Relaxed structures from a DFT study of Si on Hf's site next to Si on Hf's site in HfO2 (P21/c)

They can include metastable forms, forms that only their symmetry keeps from distorting, and reference structures, such as a clean host or a free molecule. Many lattices were held, and may come from another functional. Learned potentials proposed many of the starting structures, and made any amorphous part.

A supercell with the defect (30 Hf, 64 O and 2 Si atoms), relaxed in r2SCAN:
96
Lattice="1.7293 0 -10.4475 9.3624 0 5.2101 -5.1136 -10.3633 0.0068" pbc="T T T"
O 2.062 -0.807 -9.793
O -1.398 -8.869 -9.693
Hf 0.488 -2.391 -9.21
Si -1.969 -10.224 -8.928
O 4.426 -0.864 -8.681
O -0.885 -6.198 -8.623
O 0.854 -4.166 -8.263
O 0.981 -9.082 -7.958
O 1.526 -6.59 -7.766
O -1.887 -9.673 -7.307
O 1.498 -1.896 -7.293
O 3.216 -4.126 -7.043
Hf -0.004 -5.391 -6.806
Hf 5.017 -5.359 -6.73
Hf 5.079 -0.264 -6.717
Hf 2.158 -7.986 -6.315
Hf 7.384 -2.797 -6.28
Si 2.404 -2.89 -6.174
O -1.218 -6.957 -6.076
O 3.785 -6.777 -6
O 3.795 -1.76 -6.038
O 0.887 -3.844 -5.567
O 5.559 -8.862 -5.535
O 0.598 -9.129 -5.365
O 5.752 -3.878 -5.369
O 1.044 -6.425 -5.132
O 6.192 -6.386 -5.141
O 6.195 -1.249 -5.097
O 1.03 -1.178 -4.924
O -2.111 -8.775 -4.573
O 2.953 -3.418 -4.564
O 2.904 -8.649 -4.421
O 8.061 -3.434 -4.412
Hf -0.483 -7.583 -4.184
Hf 4.669 -7.606 -4.129
Hf 4.678 -2.361 -4.127
Hf 1.781 -4.965 -3.807
Hf -3.348 -10.107 -3.672
Hf 6.876 -4.961 -3.728
Hf 1.816 -10.159 -3.639
O -1.686 -6.137 -3.382
O 3.469 -6.053 -3.428
O 3.462 -0.91 -3.378
O 8.648 -0.92 -3.313
O 0.238 -3.875 -2.846
O 5.308 -3.847 -2.753
O 0.217 -9.04 -2.745
O 5.152 -8.988 -2.656
O 0.681 -6.514 -2.519
O 5.79 -6.5 -2.523
O 5.802 -1.339 -2.486
O 0.632 -1.303 -2.296
O 2.577 -4.246 -1.936
O 2.512 -9.525 -1.757
O -2.564 -9.411 -1.839
O 7.632 -4.31 -1.831
Hf 4.242 -5.414 -1.566
Hf -0.878 -5.418 -1.542
Hf 9.44 -0.277 -1.473
Hf 4.231 -0.204 -1.534
Hf 6.391 -8.032 -1.178
Hf 1.43 -2.846 -1.154
Hf 1.339 -8.002 -1.108
Hf 6.475 -2.813 -1.089
O -2.121 -6.879 -0.751
O 3.005 -6.84 -0.786
O 3.063 -1.683 -0.778
O 8.126 -1.682 -0.737
O -0.162 -3.816 -0.216
O -0.244 -9.096 -0.118
O 4.867 -9.068 -0.096
O 4.883 -3.927 -0.13
O 5.364 -6.451 0.084
O 0.197 -6.414 0.096
O 5.377 -1.265 0.135
O 2.053 -8.623 0.816
O 2.116 -3.475 0.754
O 7.226 -3.52 0.774
Hf -1.346 -7.573 1.084
Hf 3.77 -7.526 1.081
Hf 3.847 -2.423 1.073
Hf 8.89 -2.317 1.115
Hf 0.88 -10.137 1.528
Hf 6.005 -4.98 1.513
Hf 0.86 -4.935 1.479
O 2.57 -6.023 1.858
O 7.693 -0.882 1.886
O 4.45 -9.011 2.461
O 4.463 -3.853 2.494
O 4.876 -6.487 2.718
O 4.913 -1.341 2.775
O 1.591 -9.472 3.404
O 6.803 -4.271 3.384
Hf 8.444 -0.125 3.774
Hf 5.507 -7.975 4.099
O 7.401 -1.669 4.55

A supercell with the defect (30 Hf, 64 O and 2 Si atoms), relaxed in HSE06:
96
Lattice="1.7293 0 -10.4475 9.3624 0 5.2101 -5.1136 -10.3633 0.0068" pbc="T T T"
O 2.055 -0.8 -9.761
O -1.393 -8.877 -9.701
Hf 0.485 -2.386 -9.203
Si -1.966 -10.222 -8.921
O 4.425 -0.868 -8.674
O -0.886 -6.202 -8.615
O 0.865 -4.167 -8.273
O 0.989 -9.084 -7.969
O 1.516 -6.592 -7.761
O -1.876 -9.664 -7.311
O 1.488 -1.899 -7.271
O 3.226 -4.121 -7.059
Hf -0.003 -5.389 -6.813
Hf 5.018 -5.365 -6.731
Hf 5.078 -0.266 -6.718
Hf 2.162 -7.985 -6.314
Hf 7.39 -2.798 -6.28
Si 2.407 -2.903 -6.18
O -1.226 -6.941 -6.064
O 3.781 -6.77 -5.99
O 3.791 -1.759 -6.031
O 0.908 -3.857 -5.578
O 5.563 -8.859 -5.543
O 0.604 -9.124 -5.376
O 5.766 -3.878 -5.379
O 1.036 -6.428 -5.128
O 6.183 -6.387 -5.135
O 6.183 -1.247 -5.092
O 0.997 -1.162 -4.901
O -2.107 -8.778 -4.583
O 2.962 -3.43 -4.577
O 2.914 -8.666 -4.435
O 8.069 -3.442 -4.426
Hf -0.488 -7.58 -4.19
Hf 4.667 -7.611 -4.13
Hf 4.673 -2.36 -4.131
Hf 1.786 -4.966 -3.813
Hf -3.342 -10.1 -3.674
Hf 6.881 -4.96 -3.73
Hf 1.819 -10.159 -3.636
O -1.693 -6.144 -3.371
O 3.461 -6.069 -3.417
O 3.456 -0.918 -3.37
O 8.642 -0.934 -3.29
O 0.251 -3.874 -2.857
O 0.227 -9.041 -2.754
O 5.317 -3.849 -2.765
O 5.159 -8.982 -2.652
O 0.669 -6.513 -2.512
O 5.784 -6.496 -2.519
O 5.792 -1.338 -2.481
O 0.615 -1.306 -2.276
O 2.586 -4.239 -1.954
O 2.515 -9.517 -1.768
O -2.559 -9.403 -1.849
O 7.642 -4.295 -1.848
Hf 4.237 -5.415 -1.571
Hf -0.884 -5.422 -1.543
Hf 9.433 -0.277 -1.464
Hf 4.225 -0.206 -1.536
Hf 6.391 -8.028 -1.179
Hf 1.437 -2.854 -1.163
Hf 1.343 -8.002 -1.11
Hf 6.48 -2.814 -1.091
O 2.997 -6.829 -0.775
O 3.058 -1.679 -0.773
O -2.129 -6.873 -0.741
O 8.116 -1.672 -0.719
O -0.148 -3.818 -0.224
O -0.236 -9.094 -0.128
O 4.877 -9.061 -0.101
O 4.893 -3.924 -0.14
O 0.186 -6.415 0.101
O 5.351 -6.448 0.09
O 5.366 -1.264 0.14
O 2.126 -3.488 0.736
O 2.059 -8.634 0.801
O 7.231 -3.53 0.76
Hf -1.349 -7.571 1.083
Hf 3.765 -7.525 1.079
Hf 3.844 -2.424 1.068
Hf 8.874 -2.309 1.127
Hf 0.878 -10.134 1.526
Hf 6.009 -4.978 1.51
Hf 0.865 -4.935 1.473
O 2.563 -6.034 1.869
O 7.678 -0.891 1.905
O 4.46 -9.009 2.456
O 4.473 -3.855 2.481
O 4.867 -6.487 2.724
O 4.905 -1.342 2.782
O 1.594 -9.458 3.389
O 6.811 -4.259 3.37
Hf 8.434 -0.122 3.772
Hf 5.508 -7.977 4.098
O 7.397 -1.654 4.569

A supercell with the defect (30 Hf, 64 O and 2 Si atoms), relaxed in PBEsol:
96
Lattice="1.7293 0 -10.4475 9.3624 0 5.2101 -5.1136 -10.3633 0.0068" pbc="T T T"
O 2.045 -0.81 -9.817
O -1.405 -8.851 -9.686
Hf 0.485 -2.389 -9.218
Si -2 -10.21 -8.918
O 4.411 -0.861 -8.679
O -0.884 -6.191 -8.623
O 0.849 -4.16 -8.256
O 0.985 -9.079 -7.953
O 1.526 -6.589 -7.766
O -1.873 -9.666 -7.283
O 1.496 -1.883 -7.314
O 3.216 -4.127 -7.038
Hf -0.002 -5.395 -6.804
Hf 5.013 -5.36 -6.727
Hf 5.083 -0.266 -6.717
Hf 2.157 -7.993 -6.314
Hf 7.378 -2.803 -6.284
Si 2.391 -2.877 -6.161
O -1.216 -6.959 -6.074
O 3.786 -6.784 -5.999
O 3.8 -1.757 -6.033
O 0.883 -3.844 -5.56
O 5.559 -8.862 -5.541
O 0.602 -9.131 -5.355
O 5.751 -3.879 -5.363
O 1.046 -6.424 -5.132
O 6.191 -6.384 -5.142
O 6.199 -1.25 -5.1
O 1.059 -1.197 -4.944
O -2.114 -8.763 -4.561
O 2.955 -3.416 -4.548
O 2.91 -8.645 -4.419
O 8.058 -3.433 -4.411
Hf -0.478 -7.576 -4.178
Hf 4.677 -7.602 -4.131
Hf 4.687 -2.356 -4.123
Hf 1.782 -4.964 -3.803
Hf -3.346 -10.109 -3.676
Hf 6.873 -4.956 -3.726
Hf 1.813 -10.152 -3.642
O -1.685 -6.131 -3.383
O 3.472 -6.053 -3.427
O 3.469 -0.903 -3.38
O 8.643 -0.919 -3.319
O 0.239 -3.876 -2.839
O 0.218 -9.038 -2.738
O 5.187 -9.011 -2.677
O 5.308 -3.846 -2.745
O 0.681 -6.517 -2.52
O 5.789 -6.508 -2.522
O 5.805 -1.339 -2.486
O 0.635 -1.308 -2.314
O 2.576 -4.256 -1.928
O 2.522 -9.522 -1.761
O -2.568 -9.421 -1.833
O 7.629 -4.314 -1.826
Hf 4.246 -5.419 -1.561
Hf -0.876 -5.424 -1.539
Hf 9.447 -0.284 -1.482
Hf 4.233 -0.209 -1.531
Hf 6.394 -8.035 -1.172
Hf 1.427 -2.854 -1.155
Hf 1.339 -8.008 -1.106
Hf 6.474 -2.816 -1.085
O -2.12 -6.884 -0.752
O 3.007 -6.845 -0.787
O 3.062 -1.69 -0.782
O 8.13 -1.681 -0.737
O -0.164 -3.823 -0.212
O -0.244 -9.097 -0.114
O 4.869 -9.077 -0.101
O 4.884 -3.928 -0.123
O 5.364 -6.452 0.085
O 0.196 -6.416 0.098
O 5.375 -1.263 0.132
O 2.055 -8.622 0.816
O 2.112 -3.471 0.755
O 7.229 -3.512 0.78
Hf -1.346 -7.569 1.087
Hf 3.772 -7.52 1.083
Hf 3.843 -2.414 1.075
Hf 8.898 -2.313 1.115
Hf 0.88 -10.133 1.528
Hf 6.002 -4.973 1.516
Hf 0.855 -4.929 1.483
O 2.567 -6.021 1.858
O 7.699 -0.875 1.881
O 4.454 -9.01 2.458
O 4.462 -3.848 2.5
O 4.873 -6.485 2.717
O 4.909 -1.342 2.767
O 1.594 -9.478 3.407
O 6.8 -4.278 3.387
Hf 8.45 -0.133 3.773
Hf 5.506 -7.979 4.095
O 7.398 -1.679 4.539

A supercell with the defect (30 Hf, 64 O and 2 Si atoms), relaxed in RPBE:
96
Lattice="1.7293 0 -10.4475 9.3624 0 5.2101 -5.1136 -10.3633 0.0068" pbc="T T T"
O 2.065 -0.82 -9.848
O -1.422 -8.844 -9.666
Hf 0.49 -2.394 -9.226
Si -2.008 -10.214 -8.918
O 4.412 -0.851 -8.693
O -0.886 -6.192 -8.632
O 0.829 -4.162 -8.248
O 0.971 -9.077 -7.944
O 1.54 -6.588 -7.768
O -1.891 -9.69 -7.274
O 1.518 -1.878 -7.346
O 3.192 -4.125 -7.005
Hf -0.005 -5.392 -6.794
Hf 5.003 -5.346 -6.724
Hf 5.078 -0.264 -6.716
Hf 2.154 -7.992 -6.313
Hf 7.377 -2.798 -6.281
O -1.199 -6.986 -6.094
Si 2.373 -2.846 -6.142
O 3.791 -6.793 -6.018
O 3.799 -1.758 -6.04
O 5.551 -8.868 -5.533
O 0.849 -3.823 -5.546
O 5.734 -3.878 -5.354
O 0.591 -9.137 -5.346
O 1.055 -6.417 -5.134
O 6.2 -6.38 -5.146
O 6.213 -1.25 -5.106
O 1.124 -1.23 -4.978
O -2.119 -8.762 -4.548
O 2.934 -3.395 -4.525
O 2.89 -8.616 -4.392
O 8.042 -3.415 -4.387
Hf -0.475 -7.583 -4.174
Hf 4.676 -7.603 -4.131
Hf 4.686 -2.359 -4.121
Hf -0.443 -2.33 -4.114
Hf 1.782 -4.964 -3.795
Hf -3.349 -10.123 -3.676
Hf 6.871 -4.96 -3.722
Hf 1.814 -10.156 -3.642
O -1.674 -6.124 -3.398
O 3.49 -6.026 -3.446
O 3.483 -0.89 -3.391
O 8.658 -0.897 -3.354
O 0.222 -3.877 -2.827
O 0.207 -9.036 -2.729
O 5.194 -9.026 -2.694
O 5.295 -3.843 -2.733
O 0.701 -6.517 -2.522
O 5.797 -6.516 -2.523
O 5.822 -1.339 -2.489
O 0.661 -1.304 -2.334
O 2.558 -4.268 -1.895
O -2.574 -9.427 -1.821
O 7.61 -4.34 -1.796
O 2.518 -9.536 -1.741
Hf 4.249 -5.414 -1.555
Hf -0.87 -5.418 -1.536
Hf 9.463 -0.282 -1.5
Hf 4.236 -0.203 -1.529
Hf 6.4 -8.038 -1.174
Hf 1.341 -8.005 -1.102
Hf 1.42 -2.84 -1.142
Hf 6.474 -2.81 -1.08
O -2.11 -6.893 -0.764
O 3.022 -6.859 -0.802
O 3.074 -1.7 -0.793
O 8.154 -1.698 -0.766
O -0.18 -3.818 -0.203
O -0.253 -9.1 -0.104
O 4.856 -9.093 -0.1
O 4.872 -3.933 -0.111
O 5.385 -6.457 0.084
O 0.212 -6.412 0.097
O 5.392 -1.265 0.13
O 2.042 -8.601 0.844
O 7.225 -3.5 0.801
O 2.093 -3.447 0.785
Hf -1.346 -7.575 1.09
Hf 3.775 -7.523 1.087
Hf 3.842 -2.416 1.081
Hf 0.887 -10.142 1.532
Hf 6.002 -4.978 1.521
Hf 0.85 -4.927 1.497
O 2.579 -6.001 1.842
O 7.727 -0.86 1.849
O 4.443 -9.012 2.461
O 4.448 -3.845 2.512
O 4.883 -6.484 2.715
O 4.921 -1.341 2.761
O 1.58 -9.505 3.436
O 6.788 -4.296 3.411
Hf 8.459 -0.135 3.77
Hf 5.506 -7.975 4.099
O 7.413 -1.7 4.51
